Relaxed crystal structures

NbN2 (I4/mmm), relaxed in r2SCAN:
{"group": "I4/mmm", "cell": {"a": 2.997, "c": 15.6}, "sites": [["Nb", "4e", 0, 0, 0.1623], ["N", "4e", 0, 0, 0.0382], ["N", "4e", 0, 0, 0.3109]]}

NbN2 (P-3m1), relaxed in r2SCAN:
{"group": "P-3m1", "cell": {"a": 3.313, "c": 6.771}, "sites": [["Nb", "2d", "1/3", "2/3", 0.2114], ["N", "2d", "1/3", "2/3", 0.8894], ["N", "2c", 0, 0, 0.3989]]}

NbN2 (C2/m), relaxed in r2SCAN:
{"group": "C2/m", "cell": {"a": 6.778, "b": 3.295, "c": 5.488, "beta": 96.99}, "sites": [["Nb", "4i", 0.6746, 0, 0.2296], ["N", "4i", 0.6362, 0, 0.8516], ["N", "4i", 0.0924, 0, 0.4568]]}

NbN2 (Cmce), relaxed in r2SCAN:
{"group": "Cmce", "cell": {"a": 10.843, "b": 5.434, "c": 5.415}, "sites": [["Nb", "8d", 0.1705, 0, 0], ["N", "8e", 0.25, 0.2332, 0.25], ["N", "8f", 0, 0.0967, 0.9067]]}

NbN2 (Cmce), relaxed in r2SCAN:
{"group": "Cmce", "cell": {"a": 12.342, "b": 4.188, "c": 4.188}, "sites": [["Nb", "8d", 0.1322, 0, 0], ["N", "8d", 0.3088, 0, 0], ["N", "8f", 0, 0.1125, 0.3878]]}

NbN2 (C2/m), relaxed in r2SCAN:
{"group": "C2/m", "cell": {"a": 10.327, "b": 3.844, "c": 55.803, "beta": 91.65}, "sites": [["Nb", "4i", 0.8708, 0, 0.011], ["N", "4i", 0.3096, 0, 0.0139], ["N", "4i", 0.0502, 0, 0.022], ["Nb", "4i", 0.2076, 0, 0.0463], ["N", "4i", 0.7715, 0, 0.0463], ["N", "4i", 0.0577, 0, 0.0706], ["N", "4i", 0.3197, 0, 0.0788], ["Nb", "4i", 0.8818, 0, 0.0817], ["Nb", "4i", 0.1471, 0, 0.1036], ["N", "4i", 0.7092, 0, 0.1066], ["N", "4i", 0.9712, 0, 0.1147], ["Nb", "4i", 0.8214, 0, 0.139], ["N", "4i", 0.2574, 0, 0.139], ["N", "4i", 0.9787, 0, 0.1633], ["N", "4i", 0.7192, 0, 0.1714], ["Nb", "4i", 0.1579, 0, 0.1741], ["Nb", "4i", 0.8998, 0, 0.1965], ["N", "4i", 0.3387, 0, 0.1991], ["N", "4i", 0.0793, 0, 0.2074], ["Nb", "4i", 0.2368, 0, 0.2313], ["N", "4i", 0.8005, 0, 0.2315], ["N", "4i", 0.087, 0, 0.256], ["N", "4i", 0.3489, 0, 0.2641], ["Nb", "4i", 0.9106, 0, 0.2679], ["Nb", "4i", 0.1792, 0, 0.288], ["N", "4i", 0.7403, 0, 0.2926], ["N", "4i", 1.0027, 0, 0.2999], ["Nb", "4i", 0.8611, 0, 0.3264], ["N", "4i", 0.2909, 0, 0.3251], ["N", "4i", 1.0199, 0, 0.347], ["N", "4i", 0.7529, 0, 0.3587], ["Nb", "4i", 0.191, 0, 0.3552], ["N", "4i", 0.1376, 0, 0.397], ["N", "4i", 0.1081, 0, 0.4157], ["N", "4i", 0.693, 0, 0.4755], ["N", "4i", 0.7647, 0, 0.4614]]}

NbN2 (Immm), relaxed in r2SCAN:
{"group": "Immm", "cell": {"a": 3.109, "b": 4.092, "c": 12.143}, "sites": [["Nb", "4j", 0.5, 0, 0.1727], ["N", "4i", 0, 0, 0.2869], ["N", "4i", 0, 0, 0.0548]]}

NbN2 (C2/m), relaxed in r2SCAN:
{"group": "C2/m", "cell": {"a": 10.318, "b": 3.865, "c": 49.617, "beta": 93.62}, "sites": [["Nb", "4i", 0.8725, 0, 0.0124], ["N", "4i", 0.3126, 0, 0.0156], ["N", "4i", 0.0544, 0, 0.0248], ["Nb", "4i", 0.2167, 0, 0.052], ["N", "4i", 0.7796, 0, 0.0521], ["N", "4i", 0.0705, 0, 0.0795], ["N", "4i", 0.3343, 0, 0.0887], ["Nb", "4i", 0.8958, 0, 0.0915], ["Nb", "4i", 0.1658, 0, 0.1166], ["N", "4i", 0.7278, 0, 0.1198], ["N", "4i", 0.9917, 0, 0.1291], ["Nb", "4i", 0.8462, 0, 0.1558], ["N", "4i", 0.2836, 0, 0.1564], ["N", "4i", 1.0102, 0, 0.1837], ["N", "4i", 0.7519, 0, 0.1929], ["Nb", "4i", 0.1931, 0, 0.196], ["Nb", "4i", 0.9364, 0, 0.2201], ["N", "4i", 0.3764, 0, 0.2243], ["N", "4i", 0.1179, 0, 0.2334], ["Nb", "4i", 0.2768, 0, 0.2607], ["N", "4i", 0.8429, 0, 0.2609], ["N", "4i", 0.1321, 0, 0.2884], ["N", "4i", 0.3958, 0, 0.2974], ["Nb", "4i", 0.9563, 0, 0.2976], ["Nb", "4i", 0.2295, 0, 0.3268], ["N", "4i", 0.7846, 0, 0.3251], ["N", "4i", 1.0527, 0, 0.3393], ["Nb", "4i", 0.9003, 0, 0.3588], ["N", "4i", 0.3492, 0, 0.3649], ["N", "4i", 1.0127, 0, 0.4021], ["N", "4i", 1.0596, 0, 0.4227], ["N", "4i", 0.3627, 0, 0.4596], ["N", "4i", 0.3556, 0, 0.4814]]}

NbN2 (P4/mmm), relaxed in r2SCAN:
{"group": "P4/mmm", "cell": {"a": 4.274, "c": 9.705}, "sites": [["Nb", "1a", 0, 0, 0], ["Nb", "4i", 0, 0.5, 0.2126], ["N", "2f", 0, 0.5, 0], ["N", "2g", 0, 0, 0.2256], ["N", "2h", 0.5, 0.5, 0.2273], ["N", "4i", 0, 0.5, 0.4418]]}

NbN2 (C2/m), relaxed in r2SCAN:
{"group": "C2/m", "cell": {"a": 10.321, "b": 3.805, "c": 7.146, "beta": 94.64}, "sites": [["Nb", "4i", 0.1379, 0, 0.5933], ["Nb", "4i", 0.1722, 0, 0.1387], ["N", "4g", 0, 0.3418, 0], ["N", "4i", 0.0363, 0, 0.3266], ["N", "4i", 0.2438, 0, 0.8651], ["N", "4i", 0.2974, 0, 0.3879]]}
